Relaxed structures: amorphous Si63Mg37 oxynitride with 55% N

A learned potential made each cell by melting and quenching, and DFT then relaxed it at 0 K.

A cell of the glass, with its volume free (Mg16N30O25Si27), relaxed in r2SCAN+rVV10:
98
Lattice="10.4785 0 0 0 10.4785 0 0 0 10.4785" pbc="T T T"
Si 0.453 5.232 0.039
N 2.215 5.173 0.246
Si 3.188 6.64 0.162
O 5.854 8.397 0.301
N 10.168 6.749 0.482
Si 7.411 8.042 0.46
N 2.817 2.129 0.695
O 7.637 3.687 0.714
N 0.804 10.43 0.69
Si 9.179 2.875 0.811
Si 4.498 2.232 0.976
N 10.393 4.028 1.223
Si 1.644 8.971 1.16
Si 1.978 0.913 1.478
N 4.814 3.823 1.554
Si 3.323 4.774 1.62
O 9.011 1.489 1.677
O 3.814 6.349 1.695
N 3.076 9.896 1.682
Si 6.524 3.984 1.998
Si 9.877 7.29 2.094
N 8.155 7.965 2.113
O 4.882 1.129 2.203
N 0.623 8.462 2.469
O 6.8 5.463 2.622
Mg 10.391 10.474 2.63
Si 0.607 4.438 2.737
Si 4.407 10.074 2.665
O 2.282 4.351 2.804
O 5.639 9.067 2.797
N 1.491 1.459 2.967
N 6.879 2.894 3.195
N 10.407 6.001 3.255
Mg 8.138 1.439 3.435
Si 7.127 8.592 3.403
Mg 3.22 1.775 3.974
N 0.068 3.638 4.14
Si 6.969 5.645 4.244
O 3.786 10.262 4.216
N 7.602 10.006 4.252
N 9.861 0.916 4.416
Si 0.662 2.015 4.376
Mg 0.944 7.63 4.37
N 6.823 7.307 4.545
Si 6.195 3.008 4.704
Si 9.98 5.135 4.797
O 2.908 7.688 4.85
O 4.819 2.166 4.93
O 8.379 5.185 4.897
N 5.938 4.615 5.159
O 9.917 8.724 5.155
Si 9.089 10.121 5.159
O 1.911 2.074 5.419
Si 3.583 9.06 5.387
Mg 5.911 0.441 5.46
O 7.216 2.023 5.661
O 5.244 9.023 5.7
N 0.142 6.013 6.077
Si 6.223 7.733 6.095
Mg 3.274 6.386 6.327
Mg 9.197 7.599 6.522
O 8.733 0.113 6.71
Mg 3.223 2.61 6.675
O 3.793 4.509 6.75
Si 5.419 4.861 6.799
N 2.921 9.503 6.822
N 5.354 6.573 6.933
Si 8.254 1.711 7.006
O 9.458 2.723 6.993
O 7.43 8.264 7.034
O 4.775 1.227 7.316
Si 0.491 6.135 7.761
O 2.11 6.414 7.869
Si 3.999 10.269 7.887
N 6.13 3.878 8.007
N 10.279 7.667 8.244
N 7.286 1.34 8.345
Mg 0.283 2.989 8.38
Mg 7.344 9.765 8.374
Si 5.873 2.217 8.451
N 2.33 2.843 8.461
Mg 1.758 8.68 8.458
O 5.243 9.331 8.459
Mg 3.03 4.754 8.712
N 10.448 4.955 8.902
Mg 5.753 7.282 8.912
N 2.985 0.111 9.182
Mg 7.663 4.697 9.3
Si 3.057 1.77 9.482
O 4.275 6.208 9.528
Si 9.274 7.527 9.608
N 4.903 1.984 9.834
O 9.571 2.3 9.837
N 7.693 6.705 9.763
N 8.528 9.082 10.032
Mg 4.199 9.371 10.344
Mg 9.472 0.376 10.375
N 2.405 8.078 10.39

A cell of the glass, with its volume free (Mg17N32O25Si28), relaxed in r2SCAN+rVV10:
102
Lattice="10.5475 0 0 0 10.5475 0 0 0 10.5475" pbc="T T T"
O 1.086 4.758 0.035
O 5.867 5.628 0.039
Mg 2.228 8.015 0.382
N 10.085 6.779 0.482
Si 6.095 7.237 0.481
O 6.936 1.069 0.701
Si 9.057 8.107 0.671
Mg 7.46 4.555 0.933
Mg 3.61 10.423 1.047
Mg 0.4 0.065 1.147
N 7.596 7.391 1.23
N 9.774 1.746 1.307
N 3.839 1.869 1.289
Mg 2.689 5.224 1.296
O 4.966 7.743 1.529
Si 8.09 1.452 1.801
O 9.736 9.13 1.895
O 2.01 9.76 1.89
Si -0.001 6.176 2.042
N 1.602 6.791 2.119
Mg 5.597 1.02 2.337
N 7.887 3.112 2.317
Si 9.651 3.075 2.516
N 10.272 4.63 2.567
N 3.981 4.764 2.823
N 4.289 9.987 2.942
Si 7.538 7.051 2.964
Si 4.958 8.479 3.013
Mg 3.502 2.85 3.134
N 7.596 0.552 3.166
N 6.607 5.677 3.217
N 9.359 7.022 3.241
Si 10.024 8.619 3.523
Si 2.58 9.981 3.519
N 6.587 8.39 3.616
O 2.074 1.023 3.696
Si 2.065 7.214 3.675
O 3.778 7.443 3.736
Mg 6.606 3.654 3.773
Si 4.927 5.662 3.815
O 5.155 2.097 3.903
N 10.067 2.289 3.965
N 1.154 8.704 4.059
Si 7.383 9.82 4.211
Si 1.037 2.017 4.528
O 1.991 3.41 4.472
Mg 9.821 5.406 4.467
O 1.535 6.017 4.676
N 9.023 9.309 4.745
Mg 8.508 1.574 4.985
O 3.062 9.653 5.201
Si 5.664 1.654 5.406
N 6.497 0.05 5.535
N 5.066 5.783 5.488
N 6.887 2.825 5.617
Si 1.675 4.639 5.565
N 1.005 1.56 6.146
N 0.055 4.373 6.142
O 9.643 6.856 6.127
Mg 0.964 10.05 6.142
Si 9.046 8.455 6.378
O 4.443 1.739 6.466
O 2.928 7.231 6.594
Si 3.39 8.798 6.554
Si 3.89 5.847 6.677
N 2.762 4.59 6.839
Mg 6.587 6.399 6.827
N 7.447 8.264 6.783
O 9.006 2.323 6.879
Si 6.382 9.562 6.935
Si 0.052 2.706 7.032
Si 7.615 3.287 7.091
Si 9.623 5.497 7.104
N 8.046 4.935 7.171
N 4.885 8.742 7.248
Mg 2.66 2.294 7.26
N 10.08 9.325 7.353
O 2.387 9.705 7.523
O 4.858 5.863 8.078
Mg 5.188 1.64 8.232
O 6.865 2.651 8.404
N 0.799 2.945 8.466
O 10.439 5.845 8.494
N 6.18 10.414 8.466
Mg 1.905 4.558 8.786
Si 5.097 9.157 8.948
Si 10.041 9.883 8.939
N 3.205 1.311 9.053
Si 2.489 10.259 9.088
O 9.39 0.814 9.15
Mg 7.524 0.971 9.404
N 3.846 3.867 9.649
Si 4.478 5.41 9.628
O 6.014 7.993 9.638
N 0.999 9.884 9.816
Mg 10.08 2.51 9.939
O 8.963 8.983 9.893
N 3.688 9.323 9.89
Si 10.213 5.377 10.067
O 8.994 4.328 10.235
O 3.302 6.359 10.225
Si 3.561 2.385 10.312

A cell of the glass, with its volume free (Mg16N32O26Si29), relaxed in r2SCAN+rVV10:
103
Lattice="10.5706 0 0 0 10.5706 0 0 0 10.5706" pbc="T T T"
N 1.869 1.496 0.078
Mg 10.38 5.32 0.059
N 4.392 8.199 0.08
O 7.429 8.895 0.605
N 4.786 1.35 0.717
Si 1.546 10.535 0.832
Mg 7.056 4.721 0.897
N 10.118 7.773 1.198
O 5.367 5.919 1.256
N 7.348 0.922 1.358
O 2.765 4.385 1.642
Si 3.983 8.746 1.603
N 2.977 10.117 1.69
Si 6.987 9.913 1.822
N 0.311 0.301 1.949
Si 4.304 0.509 2.157
N 10.541 5.071 2.224
O 8.133 6.067 2.159
Si 9.706 6.573 2.278
N 5.36 9.652 2.263
Mg 6.638 7.26 2.407
N 7.003 3.545 2.538
Mg 9.836 9.315 2.521
Si 7.665 1.967 2.648
Si 0.128 1.764 2.651
O 3.487 7.547 2.656
Si 1.483 4.525 2.795
Mg 4.18 5.315 2.826
O 7.93 9.444 3.038
N 9.245 2.246 3.18
N 1.414 2.774 3.183
Mg 8.843 4.309 3.383
N 4.001 1.234 3.703
N 2.251 5.594 3.884
O 9.728 7.098 3.868
Si 2.57 7.296 4.049
N 6.771 1.573 4.159
Si 6.512 3.346 4.156
O 5.907 7.017 4.199
O 1.548 8.608 4.16
Si 2.485 1.944 4.292
O 4.958 3.908 4.385
O 9.921 9.576 4.609
O 1.589 0.627 4.819
Si 5.325 0.824 4.845
Mg 7.915 10.397 4.994
N 7.543 4.228 5.148
Si 0.933 9.757 5.14
Si 9.361 7.991 5.153
Si 6.143 8.221 5.321
N 5.829 9.856 5.307
O 7.794 8.25 5.352
N 3.325 7.306 5.502
N 2.635 2.96 5.659
Mg 5.94 5.556 5.739
Mg 2.878 5.359 5.935
Si 4.3 3.182 6.043
N 5.013 1.68 6.283
O 9.888 4.455 6.59
N 10.052 7.829 6.624
Si 8.257 4.354 6.676
N 5.558 7.488 6.82
O 0.882 9.906 6.817
N 4.607 4.53 6.939
Si 3.876 8.013 6.857
O 8.855 10.421 6.86
Mg 1.021 3.562 6.968
O 3.748 9.599 7.229
Mg 2.441 0.741 7.286
N 7.693 5.789 7.375
O 1.686 5.366 7.482
Si 9.91 9.297 7.471
Mg 5.366 0.191 7.647
Mg 10.001 6.155 7.653
O 8.032 3.109 7.786
Si 6.602 6.831 8.047
O 1.119 1.981 8.079
Mg 8.583 1.137 8.25
O 3.006 7.52 8.182
Mg 5.297 4.068 8.764
Si 2.023 6.321 8.768
O 7.122 8.157 8.754
O 3.768 0.745 8.88
N 9.468 9.212 9.177
N 6.892 0.273 9.267
O 5.703 6.067 9.266
N 0.492 6.817 9.331
Mg 3.198 9.227 9.303
Si 8.325 3.326 9.498
Si 0.662 2.366 9.637
Si 7.744 9.352 9.607
N 9.544 2.179 9.736
O 3.739 3.27 9.859
N 6.703 3.036 10.047
N 1.095 3.968 9.998
N 3.143 5.786 9.999
O 8.595 4.815 10.091
Si 3.505 1.656 10.191
Si 0.114 8.265 10.201
N 1.402 9.333 10.242
Si 4.612 6.573 10.449
Si 6.416 1.43 10.553
Si 2.611 4.293 10.551

A cell of the glass, with its volume free (Mg16N30O25Si27), relaxed in r2SCAN+rVV10:
98
Lattice="10.467 0 0 0 10.467 0 0 0 10.467" pbc="T T T"
O 5.621 2.898 0.147
O 2.769 0.236 0.272
Mg 3.488 4.275 0.426
O 6.917 8.198 0.391
O 9.785 3.826 0.634
Si 7.048 2.509 0.783
Si 1.711 1.452 0.927
Mg 0.853 5.027 1.149
Mg 8.131 9.947 1.069
N 2.436 2.891 1.343
Mg 8.526 5.878 1.402
O 4.726 7.38 1.714
N 2.233 8.069 1.738
N 10 9.247 1.71
O 7.436 3.89 1.779
O 10.355 6.577 1.802
O 9.092 1.214 1.927
Si 6.263 7.908 1.884
N 6.622 1.68 2.224
N 2.887 5.285 2.157
Si 0.556 7.994 2.284
O 6.33 9.521 2.309
Mg 2.929 10.009 2.422
N 1.349 0.793 2.486
Mg 9.373 3.09 2.473
Si 3.282 6.892 2.503
Si 10.228 0.247 2.594
N 7.34 6.984 2.723
Si 2.24 3.774 2.777
Si 5.937 0.413 3.157
Si 6.716 3.127 3.196
N 0.524 4.018 3.197
N 4.298 0.675 3.428
O 5.218 3.378 3.73
N 0.724 8.264 4.067
N 3.374 7.188 4.184
N 9.948 0.35 4.285
Si 4.139 2.175 4.267
N 2.741 3.109 4.264
Si 7.956 7.109 4.291
Mg 1.106 1.774 4.429
N 7.859 3.246 4.387
N 9.014 5.773 4.52
O 6.718 0.434 4.588
Si 0.067 4.915 4.577
O 8.624 8.514 4.81
Si 1.874 7.385 4.969
Si 10.084 9.275 4.99
Mg 8.354 1.345 5.057
O 1.37 5.787 5.096
Mg 3.238 4.836 5.37
O 6.646 7.046 5.361
Si 8.343 4.479 5.521
Mg 4.64 7.652 5.602
O 4.369 1.902 5.863
N 9.944 3.902 5.87
Mg 5.604 0.475 6.167
O 1.032 1.885 6.424
N 2.135 7.906 6.595
O 5.012 9.18 6.635
N 10.423 9.47 6.64
N 4.848 5.892 6.748
N 7.676 5.138 6.946
Si 6.514 6.346 6.906
Si 10.166 2.61 6.971
N 8.777 1.62 7.146
Mg 2.842 2.123 7.107
N 2.624 4.325 7.384
Si 1.429 9.357 7.423
Mg 8.724 9.864 7.598
O 2.46 0.118 7.828
N 6.786 0.098 7.95
O 6.349 2.792 8.039
Si 3.87 5.352 7.981
O 0.579 5.963 8.055
Si 1.718 7.163 8.108
N 6.727 7.683 8.143
Si 5.705 9.202 8.123
Si 7.49 1.628 8.275
Mg 9.12 5.251 8.332
N 10.354 3.446 8.511
Si 1.309 4.472 8.475
O 3.146 6.629 8.802
N 3.871 1.898 8.853
N 1.34 8.54 8.982
Si 5.11 2.93 9.064
Si 3.516 0.305 9.205
O 4.642 4.538 9.191
N 4.534 9.425 9.332
Si 7.772 7.742 9.52
O 8.789 9.059 9.465
N 8.108 2.052 9.927
O 8.458 6.312 9.863
Si 9.855 2.577 10.019
O 1.805 4.757 9.958
Mg 0.158 9.646 10.189
N 0.44 1.295 10.255
Mg 3.124 8.233 10.262
